Relaxed structures from a DFT study of these cases:
- cleavage on the (110) plane of PbS (Fm-3m)
- the (110) surface of PbS (Fm-3m)

They can include metastable forms, forms that only their symmetry keeps from distorting, and reference structures, such as a clean host or a free molecule. Many lattices were held, and may come from another functional. Learned potentials proposed many of the starting structures, and made any amorphous part.

A slab (8 Pb and 8 S atoms), relaxed in r2SCAN with the first 4 atoms held:
16
Lattice="4.2268 0 0 0 5.9776 0 0 0 27.3" pbc="T T F"
Pb 0 0 12.59
S 0 2.989 12.59
S 2.113 0 14.704
Pb 2.113 2.989 14.704
Pb 2.113 2.989 6.338
S 2.113 0 6.423
S 0 2.989 8.124
Pb 0 0 8.22
Pb 2.113 2.989 10.634
S 2.113 0 10.676
S 0 2.989 16.618
Pb 0 0 16.66
Pb 2.113 2.989 19.073
S 2.113 0 19.17
S 0 2.989 20.871
Pb 0 0 20.956

A slab (8 Pb and 8 S atoms), relaxed in r2SCAN with the first 4 atoms held:
16
Lattice="4.2268 0 0 0 5.9776 0 0 0 27.3" pbc="T T F"
Pb 0 0.001 12.59
S 0 2.989 12.59
S 2.114 0.001 14.703
Pb 2.114 2.989 14.703
Pb 2.114 2.591 6.333
S 2.114 5.882 6.449
S 0 2.797 8.136
Pb 0 5.761 8.258
Pb 2.114 2.855 10.603
S 2.114 0.087 10.653
S 0 2.903 16.639
Pb 0 0.135 16.689
Pb 2.114 3.206 19.034
S 2.114 0.193 19.157
S 0 3.086 20.843
Pb 0 0.399 20.96

A slab (16 Pb and 16 S atoms), relaxed in r2SCAN with the first 8 atoms held:
32
Lattice="0 5.9776 0 -8.4536 0 0 0 0 27.3" pbc="T T F"
Pb -4.227 0.001 12.59
Pb 0 0.001 12.59
S -4.227 2.99 12.59
S 0 2.99 12.59
S -6.34 0.001 14.703
S -2.113 0.001 14.703
Pb -6.34 2.99 14.703
Pb -2.113 2.99 14.703
Pb -6.34 2.541 6.326
Pb -2.113 2.541 6.326
S -6.34 5.832 6.447
S -2.113 5.832 6.447
S -4.227 2.739 8.128
S 0 2.739 8.128
Pb -4.227 5.715 8.255
Pb 0 5.715 8.255
Pb -6.34 2.849 10.601
Pb -2.113 2.849 10.601
S -6.34 0.096 10.651
S -2.113 0.096 10.651
S -4.227 2.896 16.642
S 0 2.896 16.642
Pb -4.227 0.142 16.692
Pb 0 0.142 16.692
Pb -6.34 3.254 19.038
Pb -2.113 3.254 19.038
S -6.34 0.252 19.165
S -2.113 0.252 19.165
S -4.227 3.137 20.846
S 0 3.137 20.846
Pb -4.227 0.45 20.967
Pb 0 0.45 20.967

A slab (16 Pb and 16 S atoms), relaxed in r2SCAN with the first 12 atoms held:
32
Lattice="4.2268 -5.9776 0 4.2268 5.9776 0 0 0 29.4" pbc="T T F"
S 4.227 -2.989 12.59
Pb 0 0 12.59
Pb 4.227 0 12.59
S 4.227 2.989 12.59
Pb 2.113 -2.989 14.704
S 2.113 0 14.704
S 6.34 0 14.704
Pb 2.113 2.989 14.704
S 4.227 -2.989 16.817
Pb 0 0 16.817
Pb 4.227 0 16.817
S 4.227 2.989 16.817
S 2.113 0.351 6.38
Pb 2.113 2.955 6.584
Pb 0.143 0.058 8.282
Pb 4.084 0.058 8.282
S 4.3 -3.033 8.419
S 4.153 2.944 8.419
S 2.113 -0.01 10.261
Pb 6.34 -2.907 10.464
Pb 6.34 2.896 10.477
S 6.34 0.039 10.589
S 2.113 0.039 18.819
Pb 2.113 -2.907 18.944
Pb 2.113 2.896 18.93
S 6.34 -0.01 19.147
S 4.153 -3.033 20.989
S 4.3 2.944 20.989
Pb 4.37 0.058 21.126
Pb 8.311 0.058 21.126
Pb 6.34 2.955 22.824
S 6.34 0.351 23.028

A slab (16 Pb and 16 S atoms), relaxed in r2SCAN with the first 12 atoms held:
32
Lattice="0 5.9776 0 -8.4536 0 0 0 0 29.4" pbc="T T F"
Pb -4.227 0 12.59
Pb 0 0 12.59
S -4.227 2.989 12.59
S 0 2.989 12.59
S -6.34 0 14.704
S -2.113 0 14.704
Pb -6.34 2.989 14.704
Pb -2.113 2.989 14.704
Pb -4.227 0 16.817
Pb 0 0 16.817
S -4.227 2.989 16.817
S 0 2.989 16.817
Pb -6.335 3.082 6.483
S -6.337 5.921 6.461
Pb -8.343 0.04 8.309
Pb -4.332 0.035 8.315
S -8.329 2.974 8.343
S -4.346 2.976 8.343
S -6.342 0.002 10.291
Pb -6.337 2.996 10.414
Pb -2.108 3.04 10.517
S -2.116 5.919 10.637
S -6.34 0.077 18.771
Pb -6.343 2.924 18.897
Pb -2.114 2.979 18.991
S -2.114 0.002 19.121
S -4.106 3.01 21.064
S -0.125 3.011 21.065
Pb -4.122 5.934 21.095
Pb -0.11 5.935 21.101
S -2.117 0.066 22.95
Pb -2.118 2.89 22.925
